Relaxed surfaces of K3MoO5 (P4/nmm)

Miller indices refer to the conventional cell with roughly a = 8.1 Å, c = 5.6 Å. A slab's termination, or an adsorbate's site, needn't be the most stable one. Unless it was free, the lattice is the bulk crystal's, which may come from another functional.

A (101) slab (24 K, 8 Mo and 40 O atoms), relaxed in r2SCAN+U with the first 28 atoms held:
72
Lattice="8.067 0 0 0 19.6544 0 0 0 24.774" pbc="T T F"
O 6.05 4.525 9.491
O 6.05 14.352 9.491
O 6.05 8.005 9.95
Mo 6.05 9.774 9.973
O 6.05 17.832 9.95
Mo 6.05 19.601 9.973
K 2.017 0.147 10.26
K 2.017 9.974 10.26
O 4.611 0.535 10.818
O 7.49 0.535 10.818
O 4.611 10.362 10.818
O 7.49 10.362 10.818
K 0 3.205 11.125
K 4.033 3.205 11.125
K 0 13.032 11.125
K 4.033 13.032 11.125
O 0.577 5.875 11.432
O 3.456 5.875 11.432
O 0.577 15.702 11.432
O 3.456 15.702 11.432
K 6.05 6.263 11.989
K 6.05 16.091 11.989
Mo 2.017 6.463 12.277
O 2.017 8.233 12.3
Mo 2.017 16.29 12.277
O 2.017 18.06 12.3
O 2.017 1.885 12.759
O 2.017 11.712 12.759
O 0.772 2.803 6.722
O 0.768 12.632 6.724
K 3.694 0.211 6.905
O 3.67 2.817 6.943
K 3.693 10.037 6.907
O 3.666 12.644 6.94
K 6.324 2.974 7.419
K 6.319 12.803 7.419
Mo 2.137 3.37 7.666
Mo 2.135 13.198 7.666
O 2.093 5.134 7.788
O 2.092 14.961 7.787
O 5.973 0.526 8.304
O 5.973 10.354 8.304
O 2.32 8.356 8.379
O 2.322 18.184 8.379
K 4.106 6.415 8.92
K 0.193 6.635 8.867
K 4.106 16.241 8.919
K 0.193 16.464 8.867
O 2.025 2.682 9.306
O 2.026 12.509 9.306
O 6.059 3.726 12.942
O 6.059 13.555 12.943
K 0.073 9.824 13.331
K 0.073 19.651 13.33
K 4.226 9.601 13.383
K 4.227 19.429 13.383
O 1.94 5.884 13.946
O 6.355 7.881 13.871
O 1.94 15.711 13.946
O 6.354 17.709 13.869
O 6.127 1.277 14.464
O 6.126 11.104 14.463
Mo 6.169 3.04 14.583
Mo 6.17 12.867 14.584
K 2.285 3.435 14.83
K 2.288 13.262 14.831
O 7.7 3.596 15.309
K 7.728 6.202 15.345
O 7.702 13.421 15.308
K 7.726 16.027 15.343
O 4.801 3.607 15.524
O 4.804 13.435 15.526

A (101) slab (24 K, 8 Mo and 40 O atoms), relaxed in r2SCAN+U with the first 20 atoms held:
72
Lattice="8.067 0 0 0 19.6544 0 0 0 24.774" pbc="T T F"
O 0.772 2.803 6.735
O 0.768 12.632 6.737
K 3.694 0.211 6.918
K 3.693 10.037 6.919
O 3.67 2.817 6.956
O 3.666 12.644 6.953
K 6.324 2.974 7.432
K 6.319 12.803 7.432
Mo 2.137 3.37 7.679
Mo 2.135 13.198 7.679
O 2.093 5.134 7.801
O 2.092 14.961 7.8
O 5.973 0.526 8.317
O 5.973 10.354 8.317
O 2.32 8.356 8.392
O 2.322 18.184 8.391
K 4.106 6.415 8.933
K 0.193 6.635 8.88
K 4.106 16.241 8.932
K 0.193 16.464 8.88
O 2.051 2.674 9.317
O 2.052 12.501 9.316
O 6.166 4.581 9.462
O 6.166 14.408 9.462
O 6.116 7.961 9.901
O 6.116 17.787 9.901
Mo 6.053 9.731 9.967
Mo 6.053 19.558 9.967
K 1.992 0.166 10.357
K 1.992 9.993 10.358
O 4.604 0.424 10.84
O 7.473 0.552 10.801
O 4.604 10.251 10.84
O 7.473 10.38 10.801
K 4.104 3.117 11.09
K 0.143 3.21 11.105
K 4.104 12.944 11.091
K 0.143 13.038 11.103
O 0.539 5.933 11.439
O 0.539 15.76 11.439
O 3.379 5.707 11.711
O 3.379 15.534 11.711
K 5.997 6.097 11.894
K 5.997 15.925 11.894
Mo 1.927 6.448 12.41
O 2.074 8.213 12.394
Mo 1.927 16.276 12.41
O 2.074 18.04 12.394
O 2.243 1.81 12.765
O 6.156 3.496 12.795
O 2.243 11.637 12.765
O 6.156 13.323 12.796
K 0.1 0.029 13.389
K 4.248 9.519 13.394
K 0.099 9.856 13.389
K 4.248 19.347 13.394
O 6.428 7.826 13.775
O 6.428 17.653 13.775
O 1.7 5.914 14.079
O 1.7 15.741 14.079
Mo 6.341 2.977 14.487
Mo 6.341 12.805 14.488
O 5.963 1.257 14.616
O 5.963 11.085 14.616
K 2.622 3.542 14.755
K 2.621 13.369 14.755
O 8.016 3.29 14.98
O 8.015 13.117 14.982
K 7.43 6.001 15.376
K 7.43 15.829 15.377
O 5.264 3.979 15.465
O 5.263 13.806 15.464

A (101) slab with H added as an adsorbate (1 H, 24 K, 8 Mo and 40 O atoms, net moment 1 μB), relaxed in r2SCAN+U with the first 20 atoms held:
73
Lattice="8.067 0 0 0 19.6544 0 0 0 24.774" pbc="T T F"
O 0.772 2.803 6.735
O 0.768 12.632 6.737
K 3.694 0.211 6.918
K 3.693 10.037 6.919
O 3.67 2.817 6.956
O 3.666 12.644 6.953
K 6.324 2.974 7.432
K 6.319 12.803 7.432
Mo 2.137 3.37 7.679
Mo 2.135 13.198 7.679
O 2.093 5.134 7.801
O 2.092 14.961 7.8
O 5.973 0.526 8.317
O 5.973 10.354 8.317
O 2.32 8.356 8.392
O 2.322 18.184 8.391
K 4.106 6.415 8.933
K 0.193 6.635 8.88
K 4.106 16.241 8.932
K 0.193 16.464 8.88
O 2.049 2.683 9.319
O 2.058 12.497 9.315
O 6.209 14.419 9.442
O 6.139 4.564 9.506
O 6.138 7.963 9.893
O 6.093 17.779 9.916
Mo 6.061 9.731 9.965
Mo 6.076 19.554 9.965
K 2.063 0.19 10.359
K 1.995 9.976 10.353
O 7.537 0.496 10.756
O 4.607 10.238 10.839
O 7.479 10.396 10.792
O 4.681 0.455 10.909
K 4.132 12.921 11.053
K 0.203 13.038 11.123
K 0.115 3.165 11.192
K 4.065 3.191 11.159
O 0.546 5.929 11.408
O 0.655 15.801 11.45
O 3.392 5.796 11.661
O 3.49 15.518 11.695
K 6.114 15.818 11.848
K 6.009 6.126 11.897
Mo 1.919 6.454 12.392
O 2.014 8.223 12.432
Mo 2.058 16.265 12.425
O 2.264 18.027 12.455
O 1.988 1.938 12.697
O 2.27 11.634 12.735
O 6.172 13.243 12.776
H 2.802 1.463 12.89
O 6.101 3.647 12.994
K 0.215 19.607 13.315
K 4.22 9.525 13.381
K 0.094 9.898 13.37
K 4.622 18.992 13.394
O 6.394 7.895 13.745
O 6.706 17.451 13.788
O 1.688 5.863 14.043
O 1.85 15.68 14.08
O 6.206 1.139 14.433
Mo 6.386 12.774 14.478
Mo 6.088 2.899 14.612
O 5.917 11.084 14.671
K 2.728 13.297 14.739
K 2.05 3.406 14.903
O 0.027 13.011 14.91
K 7.484 6.15 15.35
O 4.592 3.317 15.426
O 7.479 3.545 15.513
O 5.39 13.849 15.462
K 7.639 15.709 15.462

A (101) slab with H added as an adsorbate (1 H, 24 K, 8 Mo and 40 O atoms, net moment 1 μB), relaxed in r2SCAN+U with the first 20 atoms held:
73
Lattice="8.067 0 0 0 19.6544 0 0 0 24.774" pbc="T T F"
O 0.772 2.803 6.735
O 0.768 12.632 6.737
K 3.694 0.211 6.918
K 3.693 10.037 6.919
O 3.67 2.817 6.956
O 3.666 12.644 6.953
K 6.324 2.974 7.432
K 6.319 12.803 7.432
Mo 2.137 3.37 7.679
Mo 2.135 13.198 7.679
O 2.093 5.134 7.801
O 2.092 14.961 7.8
O 5.973 0.526 8.317
O 5.973 10.354 8.317
O 2.32 8.356 8.392
O 2.322 18.184 8.391
K 4.106 6.415 8.933
K 0.193 6.635 8.88
K 4.106 16.241 8.932
K 0.193 16.464 8.88
O 2.049 2.681 9.322
O 2.053 12.515 9.32
O 6.178 14.394 9.429
O 6.14 4.551 9.504
O 6.107 7.971 9.92
O 6.13 17.805 9.927
Mo 6.046 9.745 9.969
Mo 6.095 19.574 9.967
K 1.996 10.017 10.323
K 2.081 0.152 10.364
O 7.556 0.56 10.739
O 4.607 10.291 10.842
O 7.47 10.398 10.79
O 4.683 0.475 10.879
K 0.059 3.233 11.106
K 4.156 13.02 11.121
K 0.112 13.084 11.128
K 4.073 3.132 11.168
O 0.527 5.958 11.428
O 0.607 15.836 11.438
O 3.372 5.71 11.652
O 3.457 15.619 11.661
K 5.976 6.147 11.942
K 6.064 16.165 12.141
Mo 1.935 6.437 12.389
O 2.09 8.199 12.414
Mo 2 16.251 12.441
O 2.173 11.631 12.566
O 2.121 18.018 12.594
O 2.086 1.82 12.82
O 6.178 13.577 12.907
O 6.114 3.6 12.972
K 0.142 0.063 13.262
K 0.169 9.89 13.298
K 4.164 9.7 13.398
K 4.194 19.537 13.425
O 6.35 8.029 13.807
O 1.696 5.865 14.047
O 1.767 15.519 14.04
O 6.417 17.912 14.008
O 6.258 1.244 14.631
Mo 6.302 12.918 14.556
H 6.293 18.629 14.64
Mo 6.083 3.005 14.653
O 7.866 12.085 14.7
K 2.413 13.001 14.738
O 4.93 11.822 14.811
K 1.99 3.418 14.969
O 4.545 3.433 15.382
K 7.554 6.338 15.396
O 7.432 3.759 15.535
K 7.712 16.276 15.5
O 6.231 14.244 15.707

A (101) slab with H added as an adsorbate (1 H, 24 K, 8 Mo and 40 O atoms, net moment 1 μB), relaxed in r2SCAN+U with the first 20 atoms held:
73
Lattice="8.067 0 0 0 19.6544 0 0 0 24.774" pbc="T T F"
O 0.772 2.803 6.735
O 0.768 12.632 6.737
K 3.694 0.211 6.918
K 3.693 10.037 6.919
O 3.67 2.817 6.956
O 3.666 12.644 6.953
K 6.324 2.974 7.432
K 6.319 12.803 7.432
Mo 2.137 3.37 7.679
Mo 2.135 13.198 7.679
O 2.093 5.134 7.801
O 2.092 14.961 7.8
O 5.973 0.526 8.317
O 5.973 10.354 8.317
O 2.32 8.356 8.392
O 2.322 18.184 8.391
K 4.106 6.415 8.933
K 0.193 6.635 8.88
K 4.106 16.241 8.932
K 0.193 16.464 8.88
O 2.05 2.676 9.317
O 2.05 12.504 9.318
O 6.182 4.585 9.422
O 6.162 14.405 9.465
O 6.111 7.973 9.925
O 6.116 17.787 9.903
Mo 6.047 9.743 9.97
Mo 6.053 19.559 9.967
K 1.985 9.998 10.334
K 1.993 0.18 10.36
O 4.604 0.429 10.837
O 7.472 0.557 10.8
O 4.597 10.273 10.837
O 7.469 10.394 10.8
K 4.125 3.148 11.065
K 0.127 3.237 11.091
K 0.139 13.042 11.112
K 4.097 12.961 11.088
O 0.553 5.937 11.447
O 0.537 15.758 11.444
O 3.406 5.739 11.696
O 3.379 15.539 11.714
K 5.997 15.918 11.897
K 6.022 6.242 12.054
Mo 1.948 6.461 12.402
O 2.072 8.229 12.377
Mo 1.925 16.278 12.414
O 2.068 18.042 12.394
O 2.261 1.811 12.754
O 6.143 3.553 12.787
O 2.237 11.646 12.77
O 6.143 13.282 12.811
K 0.105 0.044 13.392
K 4.167 9.594 13.371
K 0.105 9.834 13.352
K 4.248 19.355 13.383
O 6.438 17.65 13.775
O 6.388 7.897 14.014
O 1.738 5.929 14.073
O 1.7 15.744 14.083
Mo 6.362 2.994 14.462
Mo 6.336 12.773 14.505
O 5.965 1.277 14.569
O 5.977 11.047 14.645
K 2.665 3.55 14.728
H 6.218 8.541 14.709
K 2.611 13.377 14.765
O 8.053 3.275 14.92
O 8.007 13.112 14.995
K 7.479 5.984 15.403
K 7.43 15.819 15.375
O 5.317 3.984 15.483
O 5.248 13.765 15.477

A (101) slab (24 K, 8 Mo and 40 O atoms), relaxed in r2SCAN+U with the first 20 atoms held:
72
Lattice="8.067 0 0 0 19.6544 0 0 0 24.774" pbc="T T F"
O 0.772 2.803 6.735
O 0.768 12.632 6.737
K 3.694 0.211 6.918
K 3.693 10.037 6.919
O 3.67 2.817 6.956
O 3.666 12.644 6.953
K 6.324 2.974 7.432
K 6.319 12.803 7.432
Mo 2.137 3.37 7.679
Mo 2.135 13.198 7.679
O 2.093 5.134 7.801
O 2.092 14.961 7.8
O 5.973 0.526 8.317
O 5.973 10.354 8.317
O 2.32 8.356 8.392
O 2.322 18.184 8.391
K 4.106 6.415 8.933
K 0.193 6.635 8.88
K 4.106 16.241 8.932
K 0.193 16.464 8.88
O 2.05 2.68 9.322
O 2.055 12.509 9.319
O 6.148 4.557 9.5
O 6.164 14.398 9.47
O 6.105 7.966 9.91
O 6.131 17.789 9.89
Mo 6.049 9.738 9.967
Mo 6.101 19.56 9.961
K 2.002 9.999 10.33
K 2.091 0.148 10.38
O 7.564 0.542 10.731
O 4.612 10.282 10.848
O 7.477 10.382 10.787
O 4.692 0.455 10.881
K 0.059 3.225 11.105
K 0.121 13.049 11.128
K 4.132 12.986 11.138
K 4.075 3.116 11.18
O 0.528 5.964 11.428
O 0.597 15.811 11.422
O 3.373 5.706 11.64
O 3.432 15.571 11.691
K 5.975 6.146 11.937
K 6.047 16.02 11.96
Mo 1.94 6.431 12.389
O 2.098 8.194 12.43
Mo 1.974 16.231 12.447
O 2.163 11.622 12.581
O 2.116 17.996 12.587
O 2.09 1.801 12.816
O 6.179 13.511 12.89
O 6.121 3.622 12.97
K 0.127 0.045 13.269
K 0.167 9.878 13.306
K 4.166 9.704 13.416
K 4.263 19.475 13.454
O 6.398 17.823 13.723
O 6.346 8.028 13.809
O 1.704 5.843 14.041
O 1.71 15.519 14.051
O 6.277 1.244 14.592
Mo 6.086 3.001 14.643
Mo 6.292 12.911 14.563
O 7.843 12.058 14.735
O 4.905 11.844 14.849
K 2.381 13.005 14.757
K 1.986 3.39 14.96
O 4.541 3.401 15.372
K 7.559 6.324 15.385
O 7.428 3.751 15.542
K 7.642 16.353 15.467
O 6.239 14.277 15.669
